Relaxed point defects in Cu3Si (P63/mmc)

Each is one defect in a periodic cell, named by the atoms that it adds and removes. Nearby atoms may have rearranged, and its site needn't be the most stable one. Unless it was free, the lattice is the bulk crystal's, which may come from another functional.

One interstitial H atom (Cu36HSi12), relaxed in r2SCAN with the lattice free:
49
Lattice="0 0 8.1759 7.7179 4.4559 0 -7.7179 4.4559 0" pbc="T T T"
Cu -1.319 0.763 0.983
Si -5.112 2.953 0.984
Cu -2.565 2.961 0.998
Si 0.003 3.005 0.984
Cu 2.571 2.961 0.998
Cu -6.393 5.219 0.983
Cu -3.866 5.199 0.998
Cu -1.278 5.207 0.998
Cu 1.284 5.207 0.998
Cu 3.872 5.199 0.998
Si -2.6 7.409 0.984
Cu 0.003 7.385 0.983
H -7.715 4.456 2.021
Cu -3.866 3.713 3.044
Cu -1.278 3.704 3.044
Cu 1.284 3.704 3.044
Cu 3.872 3.713 3.044
Cu -2.565 5.95 3.044
Cu 2.571 5.95 3.044
Si -2.6 1.503 3.057
Cu 0.003 1.526 3.058
Cu -6.393 3.693 3.058
Si 0.003 5.906 3.057
Si -5.112 5.959 3.057
Cu -1.319 8.148 3.058
Cu -1.296 0.75 5.086
Si -5.143 2.971 5.096
Cu -2.573 2.962 5.089
Si 0.003 2.97 5.096
Cu 2.579 2.962 5.089
Cu -6.416 5.205 5.086
Cu -3.861 5.206 5.089
Cu -1.275 5.199 5.089
Cu 1.28 5.199 5.089
Cu 3.867 5.206 5.089
Si -2.569 7.427 5.096
Cu 0.003 7.412 5.086
Si -2.569 1.485 7.122
Cu 0.003 1.499 7.132
Cu -6.416 3.706 7.132
Cu -3.861 3.706 7.128
Cu -1.275 3.712 7.128
Cu 1.28 3.712 7.128
Cu 3.867 3.706 7.128
Si -5.143 5.941 7.122
Cu -2.573 5.949 7.128
Si 0.003 5.941 7.122
Cu 2.579 5.949 7.128
Cu -1.296 8.162 7.132

One interstitial N atom (Cu54NSi18), relaxed in r2SCAN with the lattice free:
73
Lattice="7.7614 4.4777 0 0 8.9554 0 0 0 12.241" pbc="T T T"
N 0.002 1.638 1.022
Cu 2.618 2.989 1.022
Si 0.002 3.329 1.022
Cu 6.217 5.015 1.022
Cu 1.341 5.248 1.022
Cu 3.836 5.269 1.022
Cu 0.002 7.372 1.022
Si 2.608 7.419 1.022
Cu 5.148 7.467 1.022
Cu 1.548 9.493 1.022
Cu 3.929 9.746 1.022
Cu 6.424 9.726 1.022
Si 5.157 11.897 1.022
Cu 0.002 1.448 3.061
Si 2.614 1.51 3.09
Cu 1.302 3.731 3.097
Cu 3.899 3.741 3.063
Si 0.002 5.961 3.084
Cu 2.594 5.984 3.095
Si 5.151 5.987 3.09
Cu 1.302 8.147 3.104
Cu 3.866 8.219 3.063
Cu 6.463 8.209 3.097
Cu 5.171 10.461 3.095
Cu 6.463 12.625 3.104
Cu 1.305 0.758 5.09
Si 0.002 2.97 5.094
Cu 2.598 2.98 5.129
Si 5.161 2.987 5.115
Cu 1.281 5.237 5.119
Cu 3.894 5.23 5.108
Cu 6.46 5.236 5.09
Cu 0.002 7.453 5.133
Si 2.604 7.464 5.115
Cu 5.167 7.457 5.129
Cu 3.872 9.707 5.108
Cu 6.484 9.715 5.119
Cu 0.002 1.5 7.142
Cu 1.276 3.725 7.142
Cu 3.897 3.736 7.142
Cu 6.457 3.74 7.142
Si 0.002 5.97 7.142
Cu 2.592 5.991 7.142
Si 5.18 5.964 7.142
Cu 1.308 8.218 7.142
Cu 3.868 8.213 7.142
Cu 6.489 8.202 7.142
Si 2.585 10.442 7.142
Cu 5.174 10.469 7.142
Cu 1.305 0.758 9.194
Si 0.002 2.97 9.191
Cu 2.598 2.98 9.155
Si 5.161 2.987 9.169
Cu 1.281 5.237 9.165
Cu 3.894 5.23 9.176
Cu 6.46 5.236 9.194
Cu 0.002 7.453 9.151
Si 2.604 7.464 9.169
Cu 5.167 7.457 9.155
Cu 3.872 9.707 9.176
Cu 6.484 9.715 9.165
Cu 0.002 1.448 11.223
Si 2.614 1.51 11.195
Cu 1.302 3.731 11.187
Cu 3.899 3.741 11.222
Si 0.002 5.961 11.201
Cu 2.594 5.984 11.19
Si 5.151 5.987 11.195
Cu 1.302 8.147 11.181
Cu 3.866 8.219 11.222
Cu 6.463 8.209 11.187
Cu 5.171 10.461 11.19
Cu 6.463 12.625 11.181

One interstitial B atom (BCu54Si18), relaxed in r2SCAN with the lattice free:
73
Lattice="-7.7116 -4.4909 0.0001 7.6781 -4.433 -0.0002 -0.0002 0.0001 12.3734" pbc="T T T"
Si -0.106 -5.921 0.862
Cu 2.676 -5.9 0.896
Cu -6.412 -3.908 0.896
Cu -2.572 -5.998 1.024
Cu -3.856 -3.756 1.003
Cu -1.272 -3.747 1.024
Cu 1.262 -3.713 1.012
Cu 3.838 -3.678 1.014
Cu 6.377 -3.719 1.012
Si -2.562 -1.515 1.011
Cu -0.043 -1.534 1.014
Si 2.562 -1.506 1.011
B 1.242 -6.699 2.05
Cu -3.923 -5.218 3.075
Cu -1.339 -5.209 3.096
Cu 3.817 -5.188 3.088
Cu -2.623 -2.967 3.075
Si -0.045 -2.968 3.088
Si 5.079 -2.959 3.088
Cu 2.56 -2.94 3.085
Cu -1.321 -0.796 3.086
Cu 1.254 -0.761 3.088
Cu -0.192 -7.499 3.203
Cu 1.217 -5.057 3.203
Si -5.089 -3.044 3.238
Cu -2.615 -5.986 5.142
Cu -1.305 -3.715 5.142
Cu 3.811 -3.711 5.146
Cu -0.028 -1.494 5.146
Si -0.037 -5.961 5.196
Cu 2.54 -5.958 5.198
Si 5.085 -5.935 5.162
Cu -6.429 -3.762 5.198
Cu -3.86 -3.754 5.197
Cu 1.246 -3.676 5.196
Cu 6.337 -3.724 5.196
Si 2.535 -1.485 5.162
Cu -0.056 -7.438 7.223
Cu -3.899 -5.237 7.218
Cu -1.32 -5.22 7.198
Cu 1.232 -5.206 7.223
Cu 3.824 -5.198 7.215
Si -5.154 -3.006 7.234
Cu -2.595 -2.978 7.218
Si -0.035 -2.981 7.212
Cu 2.546 -2.96 7.216
Si 5.095 -2.962 7.212
Cu -1.311 -0.774 7.216
Cu 1.266 -0.762 7.215
Si -0.041 -5.959 9.239
Cu 2.539 -5.96 9.25
Cu -2.6 -5.987 9.255
Cu -6.427 -3.759 9.25
Cu -3.875 -3.745 9.275
Cu -1.296 -3.728 9.255
Cu 1.25 -3.712 9.258
Cu 3.827 -3.7 9.257
Cu 6.371 -3.709 9.258
Si -2.578 -1.512 9.261
Cu -0.029 -1.514 9.257
Si 2.551 -1.494 9.261
Cu -0.057 -7.44 11.275
Cu -3.89 -5.25 11.331
Cu -1.335 -5.211 11.275
Cu 1.234 -5.204 11.275
Cu 3.857 -5.184 11.277
Si -5.158 -3.004 11.277
Cu -2.58 -2.979 11.331
Si -0.019 -2.989 11.311
Cu 2.544 -2.98 11.326
Si 5.11 -2.972 11.311
Cu -1.294 -0.763 11.326
Cu 1.27 -0.798 11.277

One interstitial C atom (CCu54Si18), relaxed in r2SCAN with the lattice free:
73
Lattice="7.7517 4.4265 -0.006 0 8.8531 -0.0119 0 -0.0168 12.3581" pbc="T T T"
Cu 1.179 0.863 0.932
Si 2.586 7.379 0.902
Cu 3.993 9.716 0.92
Si 0.004 2.979 1.014
Cu 2.586 3.021 0.988
Si 5.167 2.979 1.014
Cu 1.29 5.244 1.032
Cu 3.881 5.244 1.032
Cu 6.422 5.154 1.012
Cu 5.214 7.372 0.995
Cu 6.502 9.581 1.006
Cu 7.709 11.798 0.989
C 2.586 8.85 2.043
Cu 1.29 3.602 3.066
Cu 3.881 3.602 3.066
Cu 6.422 3.692 3.087
Cu 2.586 5.825 3.111
Si 0.004 5.867 3.084
Si 5.167 5.867 3.084
Cu 7.709 5.901 3.098
Cu 6.502 8.118 3.081
Cu 5.214 10.327 3.092
Cu 1.179 7.983 3.166
Cu 3.993 7.983 3.166
Si 2.586 10.32 3.184
Cu 1.275 5.136 5.138
Cu 3.896 5.136 5.138
Cu 6.475 9.577 5.146
Si 0.001 2.929 5.163
Cu 2.586 2.947 5.191
Cu 6.448 5.15 5.152
Cu 5.197 7.345 5.174
Si 2.586 7.365 5.2
Cu 1.295 9.585 5.157
Cu 3.876 9.585 5.157
Si 5.171 11.782 5.151
Cu 7.726 11.771 5.168
Cu 0 1.465 7.203
Cu 1.28 3.665 7.216
Cu 3.892 3.665 7.216
Si 0.003 5.885 7.203
Cu 2.586 5.888 7.192
Si 5.169 5.885 7.203
Cu 1.295 8.086 7.212
Cu 3.877 8.086 7.212
Cu 6.477 8.096 7.204
Si 2.586 10.307 7.204
Cu 5.172 10.318 7.191
Cu 6.446 12.522 7.198
Cu 1.295 0.743 9.245
Cu 1.28 5.165 9.241
Cu 3.892 5.165 9.241
Cu 6.446 5.16 9.247
Si 2.586 7.375 9.241
Cu 3.877 9.596 9.233
Cu 6.477 9.587 9.241
Si 0.003 2.945 9.254
Cu 2.586 2.942 9.265
Si 5.169 2.945 9.254
Cu 0 7.364 9.253
Cu 5.172 7.364 9.253
Si 2.586 1.464 11.257
Cu 1.275 3.694 11.319
Cu 3.896 3.694 11.319
Cu 6.448 3.679 11.305
Si 0.001 5.901 11.293
Cu 2.586 5.882 11.266
Si 5.171 5.901 11.293
Cu 7.726 5.911 11.277
Cu 1.295 8.098 11.288
Cu 3.876 8.098 11.288
Cu 6.475 8.106 11.299
Cu 5.197 10.337 11.271

One interstitial O atom (Cu54OSi18), relaxed in r2SCAN with the lattice free:
73
Lattice="7.7621 4.4754 0 0 8.9507 -0.0001 0 -0.0002 12.2547" pbc="T T T"
O 0.008 1.651 1.005
Cu 2.619 2.982 1.007
Si 0.008 3.307 1.007
Cu 6.176 4.985 1.007
Cu 1.327 5.267 1.007
Cu 3.813 5.255 1.007
Cu 0.008 7.405 1.007
Si 2.634 7.409 1.007
Cu 5.159 7.457 1.007
Cu 1.602 9.461 1.007
Cu 3.965 9.731 1.007
Cu 6.451 9.743 1.007
Si 5.143 11.884 1.007
Si 2.604 1.515 3.072
Cu 1.303 3.723 3.066
Cu 3.911 3.744 3.055
Si 0.008 5.967 3.07
Cu 2.598 5.987 3.082
Si 5.173 5.99 3.072
Cu 1.302 8.165 3.092
Cu 3.867 8.219 3.054
Cu 6.475 8.198 3.066
Cu 5.18 10.462 3.082
Cu 6.476 12.641 3.092
Cu 0.008 1.465 3.158
Si 0.008 2.994 5.097
Cu 2.603 2.983 5.113
Si 5.174 2.987 5.104
Cu 1.289 5.23 5.1
Cu 3.9 5.236 5.092
Cu 6.449 5.224 5.114
Cu 0.008 7.45 5.122
Si 2.604 7.462 5.104
Cu 5.174 7.459 5.113
Cu 1.329 9.699 5.114
Cu 3.878 9.711 5.092
Cu 6.489 9.705 5.1
Cu 0.008 1.51 7.134
Cu 1.29 3.73 7.134
Cu 3.904 3.737 7.134
Si 0.008 5.966 7.134
Cu 2.598 5.986 7.134
Si 5.178 5.97 7.134
Cu 1.314 8.199 7.134
Cu 3.874 8.212 7.134
Cu 6.488 8.205 7.134
Si 2.6 10.446 7.134
Cu 5.18 10.461 7.134
Cu 6.464 12.674 7.134
Cu 0.008 7.45 9.147
Si 0.008 2.994 9.171
Cu 2.603 2.983 9.155
Si 5.174 2.986 9.165
Cu 1.289 5.23 9.168
Cu 3.9 5.236 9.176
Cu 6.448 5.224 9.155
Si 2.604 7.462 9.165
Cu 5.174 7.459 9.155
Cu 1.33 9.699 9.154
Cu 3.878 9.711 9.176
Cu 6.489 9.705 9.168
Cu 0.008 1.466 11.11
Si 2.605 1.515 11.197
Cu 1.303 3.723 11.203
Cu 3.911 3.744 11.214
Si 0.008 5.967 11.199
Cu 2.598 5.987 11.186
Si 5.173 5.99 11.197
Cu 1.302 8.165 11.177
Cu 3.867 8.219 11.214
Cu 6.475 8.198 11.203
Cu 5.18 10.462 11.186
Cu 6.476 12.641 11.177

One interstitial S atom (Cu54SSi18), relaxed in r2SCAN with the lattice free:
73
Lattice="-7.7216 -4.4772 0.0563 7.7231 -4.4798 0.0417 -0.0118 -0.1374 12.5189" pbc="T T T"
Cu 2.74 -6.03 0.904
Cu 0.017 -1.41 0.918
Cu -1.316 -8.169 1.042
Cu -2.627 -6 1.005
Si -0.026 -5.973 0.953
Cu -1.274 -3.709 1.01
Cu 1.275 -3.701 1.033
Si -2.531 -1.499 0.997
Cu 1.313 -8.144 1.086
Si -5.16 -5.969 1.07
Cu -3.853 -3.776 1.087
Cu 3.845 -3.739 1.099
Cu 1.514 -5.433 2.775
Si -0.037 -2.781 2.881
Cu -1.427 -5.243 2.967
Cu 6.411 -5.223 3.027
Cu -6.407 -5.215 3.117
Cu -2.576 -2.984 3.146
Si -2.585 -7.457 3.166
Cu -0.023 -7.539 3.15
Cu -3.894 -5.271 3.165
Cu 3.935 -5.223 3.158
Si -5.128 -3.055 3.153
Cu 2.511 -3.015 3.183
S 0.238 -5.063 4.463
Cu 6.303 -3.922 5.135
Cu -0.037 -1.533 5.084
Cu 2.642 -6.076 5.232
Si -5.15 -5.982 5.242
Si -2.596 -1.566 5.204
Cu -2.65 -6.09 5.299
Cu -6.447 -3.816 5.284
Cu -3.889 -3.824 5.255
Cu 3.831 -3.812 5.278
Cu -1.392 -3.677 5.305
Cu 1.391 -3.519 5.518
Si -0.301 -6.554 5.827
Cu 1.293 -0.977 7.245
Cu 3.824 -5.352 7.345
Si -5.154 -3.092 7.344
Cu -1.331 -0.856 7.256
Cu 1.252 -5.371 7.432
Cu -3.893 -5.31 7.364
Cu -2.613 -3.058 7.363
Si -0.051 -3.128 7.41
Si 5.163 -3.106 7.363
Cu -1.342 -5.292 7.458
Cu 2.668 -3.089 7.468
Cu 0.105 -7.752 7.643
Cu -0.004 -1.612 9.333
Cu 2.561 -6.121 9.446
Cu -3.837 -3.845 9.433
Si -2.588 -1.61 9.39
Si 2.581 -1.633 9.411
Cu -2.584 -6.116 9.45
Si -0.004 -6.083 9.512
Cu -6.348 -3.919 9.496
Cu 3.865 -3.878 9.457
Cu 6.401 -3.868 9.452
Cu -1.292 -3.821 9.47
Cu 1.273 -3.844 9.466
Cu -1.285 -0.894 11.411
Cu 1.299 -0.895 11.438
Cu 0.007 -7.585 11.522
Cu -3.883 -5.352 11.491
Cu -1.3 -5.355 11.494
Cu 1.287 -5.355 11.502
Cu 3.908 -5.327 11.469
Si -5.134 -3.133 11.468
Cu -2.591 -3.102 11.516
Si 0.001 -3.105 11.482
Cu 2.579 -3.11 11.52
Si 5.129 -3.117 11.467

One interstitial He atom (Cu54HeSi18), relaxed in r2SCAN with the lattice free:
73
Lattice="7.7636 4.467 -0.0079 -0.0133 8.957 0.0079 -0.0191 0.0111 12.2605" pbc="T T T"
Cu 2.492 2.885 1.021
Si 5.212 3.007 1.008
Cu 1.279 5.232 1.02
Cu 3.808 5.16 1.037
Cu 6.287 5.219 1.038
Si 2.633 7.311 1.001
Cu 5.174 7.45 1.015
Cu 0.003 7.513 1.047
Si 7.7 7.624 1.045
Cu 4.072 9.778 0.977
Cu 6.522 9.784 1.073
Cu 1.767 9.413 1.314
Cu 0.059 1.506 2.932
Cu 3.82 8.256 3.026
Si 2.663 1.562 3.142
Cu 1.276 3.742 3.09
Cu 3.895 3.719 3.052
Cu 6.472 3.763 3.071
Si -0.001 5.966 3.095
Cu 2.607 5.963 3.094
Si 5.148 5.993 3.074
Cu 6.448 8.199 3.081
Cu 5.197 10.491 3.109
Cu 1.248 8.086 3.192
Cu 1.292 0.784 5.087
Si -0.003 2.983 5.09
Cu 2.593 3 5.125
Si 5.18 3.007 5.101
Cu 3.912 5.232 5.117
Cu 1.274 5.25 5.111
Cu 6.493 5.281 5.071
Si 2.588 7.48 5.131
Cu 5.14 7.47 5.088
Cu 3.851 9.712 5.127
Cu 6.477 9.698 5.12
Cu 7.73 11.927 5.15
Cu 3.894 3.737 7.141
Cu 1.286 3.754 7.126
Cu 2.559 6.013 7.134
Si 5.168 5.99 7.121
Cu 6.47 8.2 7.125
Cu 5.145 10.468 7.132
Cu 6.449 12.667 7.102
Cu 0.018 1.52 7.165
Si 2.569 1.498 7.162
Si -0.001 5.999 7.151
Cu 3.884 8.196 7.164
Cu 1.312 8.273 7.181
Si 0.005 3.096 9.11
Cu 6.363 5.133 9.06
Cu 6.471 9.756 9.143
Cu 2.587 2.985 9.162
Si 5.152 2.991 9.157
Cu 1.258 5.242 9.2
Cu 3.845 5.248 9.158
Cu 5.224 7.445 9.226
Cu 0.008 7.495 9.181
Si 2.6 7.464 9.178
Cu 3.861 9.692 9.171
Cu 1.26 0.813 9.32
Cu 7.253 6.246 10.938
Cu 1.237 3.609 11.231
Cu 3.877 3.732 11.232
Cu 6.489 3.768 11.204
Cu 2.549 5.887 11.214
Si -0.017 6.026 11.244
Cu 1.361 8.063 11.214
Cu 3.849 8.215 11.237
Si 2.737 10.489 11.207
Cu 5.197 10.549 11.179
Si 5 5.944 11.25
Cu 6.417 8.424 11.274
He 0.558 1.007 12.256

One interstitial F atom (Cu54FSi18), relaxed in r2SCAN with the lattice free:
73
Lattice="-7.7647 -4.4833 0 7.7647 -4.4833 0 0 0 12.2773" pbc="T T T"
F 0.008 -7.283 1.009
Cu -2.581 -6.009 1.009
Cu 2.597 -6.009 1.009
Si 0.008 -5.558 1.009
Cu -6.071 -3.999 1.009
Cu 6.086 -3.999 1.009
Cu -3.738 -3.732 1.009
Cu 3.754 -3.732 1.009
Cu -1.295 -3.616 1.009
Cu 1.311 -3.616 1.009
Si -2.659 -1.568 1.009
Si 2.675 -1.568 1.009
Cu 0.008 -1.47 1.009
Cu -1.28 -5.246 3.049
Cu 1.295 -5.246 3.049
Si -2.568 -7.455 3.074
Si 2.584 -7.455 3.074
Cu -3.893 -5.223 3.061
Cu 3.909 -5.223 3.061
Cu -2.577 -2.966 3.1
Si 0.008 -2.968 3.08
Cu 2.593 -2.966 3.1
Cu -1.286 -0.76 3.095
Cu 1.302 -0.76 3.095
Cu 0.008 -7.496 3.304
Si -5.165 -5.98 5.111
Cu -2.582 -5.982 5.109
Cu 2.598 -5.982 5.109
Si 0.008 -5.943 5.136
Cu -3.881 -3.723 5.099
Cu -1.272 -3.738 5.105
Cu 1.287 -3.738 5.105
Cu 3.896 -3.723 5.099
Si -2.584 -1.496 5.111
Cu 0.008 -1.503 5.121
Cu -6.406 -3.756 5.174
Cu 6.422 -3.756 5.174
Si -2.601 -7.458 7.147
Cu 0.008 -7.451 7.147
Cu -3.891 -5.229 7.147
Cu -1.284 -5.231 7.147
Cu 1.3 -5.231 7.147
Cu 3.906 -5.229 7.147
Si -5.148 -2.974 7.147
Cu -2.584 -2.981 7.147
Si 0.008 -2.996 7.147
Cu 2.6 -2.981 7.147
Cu -1.295 -0.788 7.147
Cu 1.311 -0.788 7.147
Cu -6.406 -3.756 9.121
Cu 6.422 -3.756 9.121
Si -5.165 -5.98 9.184
Cu -2.582 -5.982 9.186
Cu 2.598 -5.982 9.186
Si 0.008 -5.943 9.159
Cu -3.881 -3.723 9.196
Cu -1.272 -3.738 9.19
Cu 1.287 -3.738 9.19
Cu 3.896 -3.723 9.196
Si -2.584 -1.496 9.184
Cu 0.008 -1.503 9.174
Cu 0.008 -7.496 10.991
Si -2.568 -7.455 11.221
Si 2.584 -7.455 11.221
Cu -3.893 -5.223 11.234
Cu -1.28 -5.246 11.246
Cu 1.295 -5.246 11.246
Cu 3.909 -5.223 11.234
Cu -2.577 -2.966 11.195
Si 0.008 -2.968 11.215
Cu 2.593 -2.966 11.195
Cu -1.286 -0.76 11.2
Cu 1.302 -0.76 11.2

One interstitial Fe atom (Cu54FeSi18, net moment 2.1 μB), relaxed in r2SCAN with the lattice free:
73
Lattice="-0.0021 -8.9837 0.0205 7.8148 -4.4901 0.0179 0.0127 -0.0285 12.2664" pbc="T T T"
Cu 3.892 -8.09 0.872
Si 5.124 -5.985 0.934
Cu 7.741 -5.99 0.949
Cu 2.557 -5.884 0.93
Si 2.522 -1.473 0.897
Cu 6.501 -12.667 1.032
Cu 1.312 -8.242 1.032
Cu 6.493 -8.248 0.998
Si 0.019 -5.979 0.984
Cu 3.931 -3.669 0.974
Cu 1.267 -3.645 0.979
Cu 5.036 -10.382 1.222
Fe 2.904 -9.216 2.797
Cu 6.253 -5.456 2.925
Cu 6.674 -9.788 3.041
Cu 5.094 -7.706 3.038
Cu 0.04 -7.47 3.038
Cu 1.344 -5.075 2.994
Cu 3.875 -5.099 3.048
Si 5.318 -3.104 3.041
Cu 2.644 -2.811 3.011
Si 7.688 -7.573 3.069
Si 2.573 -7.089 3.052
Cu 0.765 -0.904 3.199
Cu 4.52 -10.149 4.042
Cu 6.634 -4.152 4.939
Cu 1.338 -8.205 5.042
Si 0.314 -5.928 5.048
Si 2.424 -1.443 5.037
Cu 6.376 -8.446 5.142
Cu 3.8 -8.1 5.138
Si 5.158 -6.073 5.097
Cu 2.693 -5.827 5.138
Cu 1.335 -3.699 5.092
Cu 4.02 -3.549 5.123
Cu 7.666 -6.278 5.254
Cu 6.006 -10.96 5.51
Cu 4.039 -9.841 6.967
Cu 7.755 -11.979 7.078
Cu 1.325 -9.705 7.103
Si 2.573 -7.465 7.14
Cu 2.599 -2.941 7.142
Cu 5.182 -7.502 7.171
Cu 6.484 -5.282 7.202
Cu 1.347 -5.247 7.185
Cu 3.944 -5.219 7.163
Si 0.007 -3.057 7.204
Si 5.189 -3.106 7.288
Cu 6.625 -9.641 7.359
Cu 1.277 -8.218 9.141
Cu 6.509 -12.72 9.237
Si 2.607 -10.463 9.158
Cu 5.178 -10.499 9.207
Cu 3.865 -8.298 9.151
Si 0.015 -6.027 9.222
Cu 2.632 -6.034 9.199
Si 5.195 -6 9.195
Cu 1.294 -3.729 9.19
Cu 3.889 -3.736 9.219
Cu 0.035 -1.502 9.159
Cu 6.514 -8.182 9.268
Cu 3.905 -9.767 11.237
Cu 1.297 -9.74 11.197
Si 2.571 -7.501 11.194
Cu 5.208 -7.473 11.197
Si 7.798 -7.485 11.234
Cu 1.245 -5.225 11.198
Cu 3.913 -5.233 11.208
Cu 6.478 -5.231 11.214
Cu 2.591 -2.979 11.208
Si 5.212 -11.959 11.273
Cu 6.478 -9.796 11.283
Cu 0.023 -7.5 11.256
